Relaxed structures from a DFT study of these cases:
- RuO4 adsorbed on a full inhibitor layer of butyltrihydroxysilane (bound by Si(nBu)(OH)3 + NH2* → SiC4H11O3* + NH3; 3.4 per nm²) on amorphous Si3N4 with 4.3 NH2 and 4.3 NH per nm²
- the reaction [C4H10O3Si]H* + RuO4 → [C4H10O3Si]ORuO2(OH)* at a full inhibitor layer of butyltrihydroxysilane (bound by Si(nBu)(OH)3 + NH2* → SiC4H11O3* + NH3; 3.4 per nm²) on amorphous Si3N4 with 4.3 NH2 and 4.3 NH per nm²
- the reaction RuO4 → RuO4* (in which the surface's Si-N bond parts) at a full inhibitor layer of butyltrihydroxysilane (bound by Si(nBu)(OH)3 + NH2* → SiC4H11O3* + NH3; 3.4 per nm²) on amorphous Si3N4 with 4.3 NH2 and 4.3 NH per nm²
- RuO4 adsorbed on a full inhibitor layer of butyltrihydroxysilane (bound by Si(nBu)(OH)3 + NH2* → SiC4H11O3* + NH3; 3.4 per nm²), less one molecule per cell, on amorphous Si3N4 with 4.3 NH2 and 4.3 NH per nm²
- the reaction [C4H10O3Si]H* + RuO4 → [C4H10O3Si]ORuO2(OH)* at a full inhibitor layer of butyltrihydroxysilane (bound by Si(nBu)(OH)3 + NH2* → SiC4H11O3* + NH3; 3.4 per nm²), less one molecule per cell, on amorphous Si3N4 with 4.3 NH2 and 4.3 NH per nm²
- the reaction RuO4 → RuO4* (in which the surface's Si-N bond parts) at a full inhibitor layer of butyltrihydroxysilane (bound by Si(nBu)(OH)3 + NH2* → SiC4H11O3* + NH3; 3.4 per nm²), less one molecule per cell, on amorphous Si3N4 with 4.3 NH2 and 4.3 NH per nm²

They can include metastable forms and reference structures, such as a clean host or a free molecule. Learned potentials proposed many of the starting structures, and made any amorphous part.

A slab (C16H64N42O16RuSi35), relaxed in r2SCAN+rVV10 with the first 39 atoms held:
174
Lattice="10.7284 0 0 0.5929 10.8538 0 0 0 27.5" pbc="T T F"
H 2.188 4.547 6
H 5.754 2.33 6.18
H 10.494 4.261 6.169
H 3.997 7.335 6.398
H 6.981 8.052 6.417
H 3.483 2.948 6.589
H 6.258 10.457 6.727
H 5.228 4.859 6.786
Si 1.007 4.577 6.898
H 1.956 8.568 7.009
H 10.335 1.802 7.178
N 3.734 6.919 7.282
Si 5.192 1.868 7.478
N 3.711 2.662 7.536
N 8.811 6.255 7.483
H 2.967 10.382 7.474
N 5.474 0.144 7.553
H 8.732 0.884 7.605
H 11.187 8.916 7.608
N 0.959 6.191 7.706
Si 7.428 7.49 7.714
N 8.138 0.096 7.828
Si 4.791 5.75 7.882
Si 2.231 7.385 7.867
N 10.335 8.554 8.019
N 1.193 3.546 8.275
Si 10.277 6.88 8.401
N 3.258 10.443 8.433
Si 10.619 2.415 8.501
N 6.178 6.616 8.522
Si 6.697 0.455 8.707
N 6.376 2.136 8.839
Si 2.889 3.427 8.774
Si 9.291 9.658 8.783
Si 8.696 4.95 8.914
N 7.897 8.588 8.904
N 9.094 3.269 8.985
N 3.942 4.813 9.137
N 2.371 7.853 9.543
Si 2.267 0.796 9.619
N 0.548 1.149 9.559
Si 3.482 9.259 9.633
Si 7.491 3.032 9.845
N 9.784 5.972 9.781
N 7.275 4.749 9.895
N 3.079 2.269 10.007
N 4.981 8.635 9.985
Si 6.629 8.938 10.017
Si 6.415 6.202 10.222
N 7.102 10.54 10.331
N 9.648 10.55 10.292
Si 3.935 5.063 10.83
N 3.408 10.553 10.815
Si 10.522 0.29 10.885
Si 2.004 7.046 11.09
N 5.002 6.268 11.231
N 6.931 7.647 11.169
N 2.316 5.322 11.29
Si 10.029 5.749 11.438
N 7.757 2.463 11.466
Si 8.432 10.342 11.484
Si 3.644 2.446 11.642
Si 4.798 7.944 11.621
N 0.967 9.696 11.585
N 4.653 3.778 11.654
N 0.406 7.042 11.691
N 10.506 4.109 11.781
N 3.08 7.983 12.129
N 4.721 1.247 12.214
N 10.457 1.365 12.267
Si 9.401 2.79 12.295
Si 10.653 8.55 12.327
N 8.993 8.85 12.268
Si 4.34 10.707 12.287
Si 1.411 4.253 12.354
Si 6.43 1.742 12.536
N 8.723 6.044 12.5
N 2.195 2.71 12.59
H 4.956 4.078 12.578
Si 7.944 7.532 12.552
N 5.19 9.276 12.687
Si 2.156 9.342 12.785
N 7.309 0.319 12.864
H 6.096 9.427 13.104
Si 1.239 1.405 13.219
H 8.555 5.332 13.21
N 2.878 10.83 13.315
O 6.263 2.7 13.837
O 1.285 4.962 13.838
N 0.881 8.683 13.81
H 8.052 10.742 13.773
N 9.029 3.303 13.888
H 3.896 6.351 13.982
O 7.184 7.688 13.98
H 1.026 7.836 14.346
H 9.842 3.635 14.393
H 8.475 2.711 14.491
O 3.832 5.513 14.458
O 0.814 1.768 14.775
H 11.145 9.718 14.87
Si 2.346 5.169 15.068
Si 5.955 2.523 15.447
O 8.163 9.776 15.397
H 1.859 3.059 15.472
Si 7.469 8.274 15.489
H 9.134 9.9 15.526
O 10.795 10.398 15.555
O 4.47 1.877 15.67
H 7.061 0.527 15.849
H 3.778 2.567 15.764
O 2.495 3.715 15.821
H 5.703 4.925 15.783
H 5.248 9.209 15.776
H 2.115 7.447 15.934
Si 0.462 0.739 16.036
O 7.08 1.487 16.042
H 2.698 0.487 16.196
H 0.642 6.52 16.178
C 1.738 6.464 16.247
O 8.537 7.265 16.205
C 6.217 4.123 16.321
H 7.287 4.368 16.268
H 5.3 7.542 16.314
C 5.854 8.489 16.344
O 1.88 0.228 16.64
H 9.137 1.646 16.91
H 8.889 7.607 17.041
H 10.638 3.628 17.141
C 10.138 1.569 17.353
C 2.142 6.266 17.716
H 4.674 3.909 17.827
C 5.756 4.084 17.785
H 3.235 6.23 17.801
C 6.042 8.976 17.785
H 6.561 9.939 17.781
H 7.625 1.257 17.936
C 10.52 2.905 17.96
H 5.583 6.202 18.049
H 4.066 9.792 18.013
H 1.781 5.297 18.075
H 1.943 8.348 18.218
O 10.21 0.506 18.329
H 6.208 3.231 18.307
H 6.697 8.282 18.328
H 0.769 2.823 18.447
H 8.504 3.486 18.418
C 6.085 5.364 18.542
H 7.159 5.569 18.455
H 0.504 7.401 18.508
C 1.595 7.382 18.601
H 4.242 8.15 18.593
O 9.257 8.947 18.563
C 4.74 9.124 18.557
O 7.424 0.677 18.694
H 9.924 5.53 18.747
C 9.467 3.419 18.939
Ru 9.449 10.476 19.271
C 9.822 4.773 19.53
H 9.333 2.691 19.744
H 5.458 10.621 19.944
C 5.677 5.306 20.006
C 4.962 9.648 19.968
H 10.769 4.723 20.07
H 4.606 5.112 20.105
C 1.98 7.232 20.066
H 9.058 5.118 20.229
H 3.064 7.25 20.196
H 6.205 4.504 20.528
H 5.895 6.243 20.522
H 1.616 6.289 20.476
H 5.595 8.969 20.546
H 4.02 9.763 20.507
H 1.563 8.04 20.672
O 9.685 10.824 20.892

A slab (C12H55N43O13RuSi34), relaxed in r2SCAN+rVV10 with the first 39 atoms held:
158
Lattice="10.7284 0 0 0.5929 10.8538 0 0 0 27.5" pbc="T T F"
H 2.188 4.547 6
H 5.754 2.33 6.18
H 10.494 4.261 6.169
H 3.997 7.335 6.398
H 6.981 8.052 6.417
H 3.483 2.948 6.589
H 6.258 10.457 6.727
H 5.228 4.859 6.786
Si 1.007 4.577 6.898
H 1.956 8.568 7.009
H 10.335 1.802 7.178
N 3.734 6.919 7.282
Si 5.192 1.868 7.478
N 3.711 2.662 7.536
N 8.811 6.255 7.483
H 2.967 10.382 7.474
N 5.474 0.144 7.553
H 8.732 0.884 7.605
H 11.187 8.916 7.608
N 0.959 6.191 7.706
Si 7.428 7.49 7.714
N 8.138 0.096 7.828
Si 4.791 5.75 7.882
Si 2.231 7.385 7.867
N 10.335 8.554 8.019
N 1.193 3.546 8.275
Si 10.277 6.88 8.401
N 3.258 10.443 8.433
Si 10.619 2.415 8.501
N 6.178 6.616 8.522
Si 6.697 0.455 8.707
N 6.376 2.136 8.839
Si 2.889 3.427 8.774
Si 9.291 9.658 8.783
Si 8.696 4.95 8.914
N 7.897 8.588 8.904
N 9.094 3.269 8.985
N 3.942 4.813 9.137
N 2.371 7.853 9.543
Si 2.268 0.796 9.616
N 0.549 1.142 9.553
Si 3.48 9.259 9.629
Si 7.495 3.028 9.845
N 9.789 5.968 9.789
N 7.27 4.744 9.884
N 3.091 2.256 9.991
N 4.981 8.634 9.994
Si 6.64 8.933 10.033
Si 6.418 6.197 10.223
N 7.101 10.541 10.336
N 9.643 10.543 10.299
Si 3.917 5.08 10.824
N 3.426 10.552 10.816
Si 10.522 0.282 10.884
Si 1.97 7.052 11.092
N 6.973 7.616 11.13
N 4.999 6.274 11.225
N 2.295 5.331 11.282
N 7.785 2.47 11.464
Si 10.021 5.753 11.456
Si 8.426 10.362 11.505
Si 3.653 2.444 11.624
N 4.633 3.786 11.605
Si 4.76 7.934 11.618
N 0.969 9.689 11.59
N 0.386 7.054 11.729
N 10.503 4.121 11.828
N 3.051 7.976 12.14
N 4.733 1.266 12.251
N 10.478 1.359 12.252
Si 9.421 2.768 12.292
N 8.973 8.863 12.295
Si 4.376 10.709 12.278
Si 1.43 4.235 12.366
Si 10.637 8.569 12.373
N 2.198 2.684 12.541
H 5.081 4.024 12.486
N 8.703 6.046 12.508
Si 7.917 7.54 12.547
Si 6.448 1.77 12.567
N 5.247 9.279 12.61
Si 2.146 9.36 12.807
N 7.37 0.378 12.891
Si 1.261 1.404 13.222
H 8.585 5.381 13.265
N 2.925 10.822 13.325
H 5.785 9.177 13.458
H 3.311 6.919 13.692
N 6.196 2.88 13.832
N 0.861 8.771 13.849
H 7.944 10.708 13.768
N 9.033 3.186 13.931
O 1.395 4.876 13.868
O 7.103 7.669 13.955
H 6.938 3.487 14.148
H 5.354 2.888 14.388
H 9.848 3.568 14.402
H 8.702 2.406 14.492
O 3.535 6.383 14.478
H 0.982 8.002 14.499
O 0.812 1.732 14.745
Si 2.444 5.308 15.046
H 10.878 9.93 14.961
O 8.051 9.693 15.338
O 3.271 3.965 15.499
Si 7.608 8.132 15.467
H 8.934 10.022 15.613
O 10.557 10.606 15.624
H 2.998 10.667 15.674
H 5.279 9.794 15.825
O 8.948 7.284 15.868
Si 0.453 0.776 16.038
H 0.547 6.517 15.963
H 3.986 4.088 16.134
H 5.483 7.189 16.148
H 8.846 6.401 16.243
C 1.426 6.038 16.414
O 2.389 10.775 16.415
O 7.454 2.076 16.509
C 6.144 7.944 16.589
H 2.56 7.855 16.682
C 5.376 9.267 16.786
H 4.778 1.219 16.909
O 8.439 4.624 16.89
H 10.048 2.651 16.995
O 5.717 4.149 17.018
H 1.016 5.222 17.023
H 4.355 9.055 17.115
C 2.146 7.054 17.305
C 10.648 1.847 17.44
Ru 7.248 3.51 17.371
H 1.768 2.966 17.546
H 7.081 10.354 17.53
H 6.455 7.559 17.567
H 3.008 6.586 17.8
H 11.133 8.177 17.84
C 6.03 10.206 17.794
C 4.733 0.7 17.873
H 3.677 0.581 18.119
H 9.975 1.293 18.105
C 1.069 2.474 18.234
C 1.232 7.676 18.355
H 5.188 1.345 18.629
H 1.645 1.686 18.728
H 2.391 9.476 18.662
H 10.694 4.237 18.783
H 6.016 9.724 18.779
O 7.389 3.22 19.023
H 0.782 6.878 18.958
C 0.588 3.478 19.275
H 2.385 4.689 19.309
C 1.962 8.665 19.254
H 2.777 8.174 19.794
H 10.66 2.969 19.989
C 1.738 4.153 20.009
H 1.292 9.105 19.995
H 2.356 3.416 20.528
H 1.382 4.871 20.749

A slab (C12H55N43O13RuSi34), relaxed in r2SCAN+rVV10 with the first 39 atoms held:
158
Lattice="10.7284 0 0 0.5929 10.8538 0 0 0 27.5" pbc="T T F"
H 2.188 4.547 6
H 5.754 2.33 6.18
H 10.494 4.261 6.169
H 3.997 7.335 6.398
H 6.981 8.052 6.417
H 3.483 2.948 6.589
H 6.258 10.457 6.727
H 5.228 4.859 6.786
Si 1.007 4.577 6.898
H 1.956 8.568 7.009
H 10.335 1.802 7.178
N 3.734 6.919 7.282
Si 5.192 1.868 7.478
N 3.711 2.662 7.536
N 8.811 6.255 7.483
H 2.967 10.382 7.474
N 5.474 0.144 7.553
H 8.732 0.884 7.605
H 11.187 8.916 7.608
N 0.959 6.191 7.706
Si 7.428 7.49 7.714
N 8.138 0.096 7.828
Si 4.791 5.75 7.882
Si 2.231 7.385 7.867
N 10.335 8.554 8.019
N 1.193 3.546 8.275
Si 10.277 6.88 8.401
N 3.258 10.443 8.433
Si 10.619 2.415 8.501
N 6.178 6.616 8.522
Si 6.697 0.455 8.707
N 6.376 2.136 8.839
Si 2.889 3.427 8.774
Si 9.291 9.658 8.783
Si 8.696 4.95 8.914
N 7.897 8.588 8.904
N 9.094 3.269 8.985
N 3.942 4.813 9.137
N 2.371 7.853 9.543
Si 2.262 0.796 9.615
N 0.543 1.134 9.551
Si 3.479 9.262 9.632
Si 7.494 3.029 9.843
N 9.798 5.965 9.79
N 7.273 4.743 9.89
N 3.09 2.255 9.986
N 4.98 8.65 10.01
Si 6.64 8.928 10.032
Si 6.418 6.198 10.215
N 7.103 10.537 10.341
N 9.644 10.516 10.309
Si 3.911 5.093 10.822
N 3.409 10.555 10.819
Si 10.519 0.271 10.886
Si 1.958 7.065 11.1
N 6.996 7.607 11.108
N 4.998 6.284 11.219
N 2.287 5.342 11.283
N 7.778 2.462 11.463
Si 10.026 5.76 11.46
Si 8.423 10.348 11.509
Si 3.65 2.447 11.615
N 4.623 3.797 11.614
Si 4.751 7.942 11.62
N 0.955 9.692 11.63
N 11.105 7.069 11.749
N 10.506 4.127 11.84
N 4.73 1.267 12.228
N 10.463 1.363 12.238
N 3.047 7.977 12.153
Si 9.413 2.773 12.289
Si 4.37 10.71 12.275
Si 1.432 4.238 12.371
Si 10.626 8.577 12.43
N 8.949 8.865 12.359
N 2.193 2.68 12.528
H 5.025 4.066 12.506
N 8.714 6.043 12.517
Si 7.899 7.519 12.545
Si 6.433 1.774 12.562
N 5.259 9.283 12.617
Si 2.143 9.358 12.834
N 7.387 0.396 12.895
Si 1.244 1.397 13.193
H 8.548 5.331 13.221
N 2.924 10.83 13.329
H 3.433 6.771 13.588
H 5.617 9.15 13.554
H 7.886 10.672 13.719
N 6.188 2.844 13.862
N 9.018 3.214 13.918
O 1.444 4.862 13.892
O 7.003 7.562 13.901
N 0.875 8.77 13.895
H 6.899 3.493 14.163
O 3.77 6.129 14.245
H 5.3 2.967 14.333
H 9.837 3.583 14.392
H 8.651 2.469 14.5
H 0.995 7.969 14.506
O 0.751 1.745 14.699
Si 2.658 5.165 14.959
O 5.306 0.314 15.229
O 3.556 3.848 15.33
H 5.854 5.355 15.379
H 7.549 4.912 15.516
Si 7.222 7.307 15.511
H 1.015 9.973 15.46
H 3.304 0.749 15.717
H 3.19 3.056 15.76
C 6.774 5.57 15.932
O 8.779 7.612 15.895
H 9.03 8.536 16.015
Si 1.145 1.14 16.173
H 0.937 6.42 16.206
H 2.998 7.867 16.218
O 8.418 10.432 16.157
O 2.787 1.286 16.333
O 6.28 8.424 16.278
O 1.233 10.454 16.284
H 5.36 8.196 16.443
Ru 6.42 0.462 16.505
C 1.923 6.004 16.451
O 6.865 2.087 16.56
H 10.759 3.132 16.967
C 2.842 7.107 16.997
H 1.736 5.264 17.238
H 3.832 6.677 17.208
C 6.59 5.253 17.423
C 0.41 2.235 17.475
H 6.005 4.332 17.523
H 8.473 4.271 17.715
H 10.256 1.741 17.898
H 6 6.039 17.909
O 5.725 0.049 17.978
H 1.347 8.24 18.034
H 3.41 9.653 17.954
H 8.514 5.99 18.056
H 2.25 3.14 18.174
C 7.905 5.088 18.177
C 2.326 7.801 18.249
C 1.359 2.663 18.601
C 3.283 8.887 18.723
H 0.29 4.474 19.04
H 2.174 7.056 19.039
H 4.27 8.474 18.953
H 1.732 1.782 19.134
C 0.707 3.621 19.59
H 2.918 9.385 19.624
C 7.686 4.795 19.654
H 7.112 3.875 19.789
H 10.582 3.122 20.062
H 7.129 5.604 20.133
H 2.521 4.64 20.196
H 8.631 4.681 20.187
C 1.677 4.116 20.653
H 2.083 3.283 21.232
H 1.196 4.804 21.35

A slab (C12H55N43O13RuSi34), relaxed in r2SCAN+rVV10 with the first 39 atoms held:
158
Lattice="10.7284 0 0 0.5929 10.8538 0 0 0 27.5" pbc="T T F"
H 2.188 4.547 6
H 5.754 2.33 6.18
H 10.494 4.261 6.169
H 3.997 7.335 6.398
H 6.981 8.052 6.417
H 3.483 2.948 6.589
H 6.258 10.457 6.727
H 5.228 4.859 6.786
Si 1.007 4.577 6.898
H 1.956 8.568 7.009
H 10.335 1.802 7.178
N 3.734 6.919 7.282
Si 5.192 1.868 7.478
N 3.711 2.662 7.536
N 8.811 6.255 7.483
H 2.967 10.382 7.474
N 5.474 0.144 7.553
H 8.732 0.884 7.605
H 11.187 8.916 7.608
N 0.959 6.191 7.706
Si 7.428 7.49 7.714
N 8.138 0.096 7.828
Si 4.791 5.75 7.882
Si 2.231 7.385 7.867
N 10.335 8.554 8.019
N 1.193 3.546 8.275
Si 10.277 6.88 8.401
N 3.258 10.443 8.433
Si 10.619 2.415 8.501
N 6.178 6.616 8.522
Si 6.697 0.455 8.707
N 6.376 2.136 8.839
Si 2.889 3.427 8.774
Si 9.291 9.658 8.783
Si 8.696 4.95 8.914
N 7.897 8.588 8.904
N 9.094 3.269 8.985
N 3.942 4.813 9.137
N 2.371 7.853 9.543
Si 2.259 0.796 9.617
N 0.541 1.136 9.551
Si 3.481 9.264 9.632
Si 7.497 3.026 9.848
N 9.8 5.956 9.786
N 7.274 4.741 9.893
N 3.076 2.26 9.996
N 4.98 8.653 10.021
Si 6.642 8.926 10.033
Si 6.419 6.196 10.214
N 7.097 10.536 10.34
N 9.636 10.534 10.31
Si 3.921 5.085 10.821
N 3.406 10.556 10.82
Si 10.516 0.278 10.884
Si 1.965 7.047 11.086
N 7 7.6 11.103
N 5.001 6.281 11.228
N 2.295 5.33 11.275
N 7.788 2.46 11.467
Si 10.028 5.741 11.452
Si 8.414 10.36 11.516
Si 3.65 2.446 11.625
N 4.626 3.791 11.611
Si 4.747 7.94 11.62
N 0.956 9.682 11.589
N 11.11 7.052 11.72
N 10.512 4.114 11.846
N 4.73 1.265 12.232
N 3.041 7.961 12.154
N 10.482 1.353 12.255
Si 9.419 2.759 12.299
N 8.957 8.863 12.333
Si 4.374 10.707 12.273
Si 1.438 4.242 12.371
Si 10.624 8.561 12.369
H 5.093 4.028 12.481
N 8.727 6.04 12.512
Si 7.912 7.518 12.532
Si 6.44 1.773 12.578
N 2.203 2.689 12.566
N 5.253 9.273 12.633
Si 2.136 9.356 12.797
N 7.373 0.388 12.907
Si 1.258 1.398 13.223
H 8.538 5.339 13.22
N 2.916 10.812 13.323
H 5.397 9.125 13.628
H 3.35 6.911 13.667
H 7.84 10.686 13.749
N 6.182 2.87 13.85
N 0.856 8.755 13.845
N 9.023 3.176 13.934
O 1.441 4.937 13.861
O 7.068 7.545 13.91
H 6.915 3.459 14.215
H 5.302 2.949 14.339
H 9.834 3.546 14.42
H 8.658 2.411 14.495
O 3.598 6.423 14.486
H 1.01 7.972 14.472
O 0.814 1.716 14.758
H 10.795 9.907 14.918
Si 2.522 5.306 15.031
O 4.618 0.374 15.275
O 3.477 4.026 15.411
H 4.882 7.57 15.449
Si 7.068 8.096 15.454
O 7.668 9.623 15.529
H 2.897 10.54 15.606
O 10.474 10.587 15.574
H 8.603 9.817 15.71
O 5.48 8.255 15.801
H 3.076 3.303 15.904
H 8.92 6.637 15.897
Si 0.396 0.716 16.01
H 6.598 5.319 15.983
H 0.703 6.534 16.062
O 2.33 10.694 16.377
C 1.563 5.984 16.469
C 8.028 6.892 16.485
O 6.577 1.645 16.746
Ru 5.101 0.833 16.827
C 7.231 5.62 16.831
H 2.871 7.683 16.797
H 7.914 4.78 17.004
H 1.119 5.163 17.047
H 9.747 2.365 17.119
C 10.588 1.74 17.443
O 3.943 1.898 17.443
C 2.37 6.909 17.39
H 8.396 7.36 17.405
H 4.845 4.35 17.534
H 0.676 2.427 17.7
H 3.168 6.337 17.878
H 5.704 6.679 17.916
O 5.814 10.363 17.854
H 0.754 8.202 17.952
C 6.352 5.808 18.064
H 9.34 0.274 18.42
C 5.51 4.578 18.37
H 6.145 3.704 18.538
C 1.522 7.598 18.452
C 10.197 0.91 18.673
H 2.866 9.259 18.786
H 0.29 0.231 18.925
H 8.774 3.374 18.915
H 6.996 6.046 18.919
H 0.989 6.842 19.041
H 4.895 4.718 19.262
H 7.756 2.028 19.423
C 2.358 8.484 19.365
C 8.623 2.633 19.704
C 9.852 1.755 19.899
H 3.122 7.899 19.885
H 1.743 8.975 20.123
H 10.717 2.377 20.156
H 8.371 3.177 20.616
H 9.687 1.088 20.751

A slab (C12H55N43O9Si34), relaxed in r2SCAN+rVV10 with the first 39 atoms held:
153
Lattice="10.7284 0 0 0.5929 10.8538 0 0 0 27.5" pbc="T T F"
H 2.188 4.547 6
H 5.754 2.33 6.18
H 10.494 4.261 6.169
H 3.997 7.335 6.398
H 6.981 8.052 6.417
H 3.483 2.948 6.589
H 6.258 10.457 6.727
H 5.228 4.859 6.786
Si 1.007 4.577 6.898
H 1.956 8.568 7.009
H 10.335 1.802 7.178
N 3.734 6.919 7.282
Si 5.192 1.868 7.478
N 3.711 2.662 7.536
N 8.811 6.255 7.483
H 2.967 10.382 7.474
N 5.474 0.144 7.553
H 8.732 0.884 7.605
H 11.187 8.916 7.608
N 0.959 6.191 7.706
Si 7.428 7.49 7.714
N 8.138 0.096 7.828
Si 4.791 5.75 7.882
Si 2.231 7.385 7.867
N 10.335 8.554 8.019
N 1.193 3.546 8.275
Si 10.277 6.88 8.401
N 3.258 10.443 8.433
Si 10.619 2.415 8.501
N 6.178 6.616 8.522
Si 6.697 0.455 8.707
N 6.376 2.136 8.839
Si 2.889 3.427 8.774
Si 9.291 9.658 8.783
Si 8.696 4.95 8.914
N 7.897 8.588 8.904
N 9.094 3.269 8.985
N 3.942 4.813 9.137
N 2.371 7.853 9.543
Si 2.259 0.797 9.616
N 0.539 1.136 9.553
Si 3.481 9.264 9.632
Si 7.498 3.027 9.847
N 9.798 5.96 9.785
N 7.273 4.741 9.891
N 3.077 2.26 9.999
N 4.979 8.652 10.022
Si 6.642 8.924 10.032
Si 6.419 6.196 10.214
N 7.097 10.535 10.34
N 9.638 10.53 10.311
Si 3.922 5.083 10.823
N 3.405 10.557 10.818
Si 10.519 0.273 10.886
Si 1.966 7.049 11.089
N 7 7.6 11.103
N 5.001 6.28 11.229
N 2.296 5.329 11.275
Si 10.024 5.743 11.449
N 7.792 2.461 11.466
Si 8.415 10.355 11.515
Si 3.653 2.446 11.628
N 4.63 3.789 11.61
Si 4.745 7.939 11.621
N 0.959 9.679 11.595
N 11.109 7.051 11.72
N 10.507 4.109 11.82
N 4.728 1.265 12.249
N 3.041 7.957 12.162
N 10.487 1.35 12.26
Si 9.423 2.759 12.291
N 8.956 8.859 12.335
Si 4.372 10.705 12.267
Si 1.427 4.242 12.356
Si 10.624 8.559 12.373
H 5.099 4.013 12.485
N 8.727 6.04 12.514
Si 7.907 7.516 12.535
Si 6.449 1.774 12.577
N 2.204 2.695 12.572
N 5.252 9.274 12.633
Si 2.138 9.355 12.806
N 7.377 0.386 12.902
Si 1.264 1.394 13.222
H 8.537 5.338 13.221
N 2.923 10.812 13.33
H 5.362 9.113 13.63
H 3.342 6.871 13.718
H 7.849 10.685 13.747
N 6.196 2.888 13.835
O 1.379 4.946 13.84
N 9.042 3.179 13.929
O 7.054 7.535 13.908
N 0.852 8.761 13.852
H 6.951 3.451 14.196
H 5.379 2.865 14.426
H 9.85 3.572 14.401
H 8.707 2.403 14.492
H 1 7.987 14.489
O 3.541 6.401 14.558
O 0.856 1.738 14.767
H 10.782 9.952 14.889
Si 2.431 5.287 15.044
H 2.78 3.125 15.361
O 3.291 3.941 15.422
Si 7.031 8.14 15.434
H 4.844 7.629 15.484
O 7.661 9.646 15.467
O 10.447 10.648 15.519
O 5.438 8.352 15.748
H 8.587 9.841 15.678
H 2.89 10.54 15.822
H 6.562 5.352 15.89
Si 0.353 0.765 16.014
H 0.595 6.523 16.038
H 8.872 6.707 15.97
C 1.449 5.974 16.46
C 7.94 6.931 16.506
O 2.238 10.741 16.503
C 7.154 5.633 16.772
H 2.723 7.687 16.828
H 7.848 4.802 16.942
H 0.998 5.148 17.025
H 9.628 2.406 17.067
C 10.487 1.815 17.406
H 4.755 4.284 17.371
C 2.226 6.898 17.404
H 8.241 7.384 17.456
H 0.549 2.534 17.654
H 5.569 6.621 17.84
H 3.026 6.334 17.898
C 6.229 5.757 17.979
H 0.573 8.148 17.954
C 5.404 4.501 18.222
H 9.282 0.333 18.415
H 6.051 3.634 18.373
C 1.347 7.558 18.46
C 10.123 0.995 18.652
H 2.638 9.252 18.828
H 0.235 0.343 18.909
H 8.672 3.452 18.883
H 6.839 5.98 18.862
H 0.823 6.784 19.033
H 4.776 4.602 19.109
H 7.668 2.089 19.378
C 2.147 8.456 19.393
C 8.523 2.706 19.666
C 9.763 1.846 19.869
H 2.922 7.887 19.913
H 10.618 2.482 20.126
H 1.511 8.92 20.149
H 8.255 3.242 20.578
H 9.606 1.182 20.726
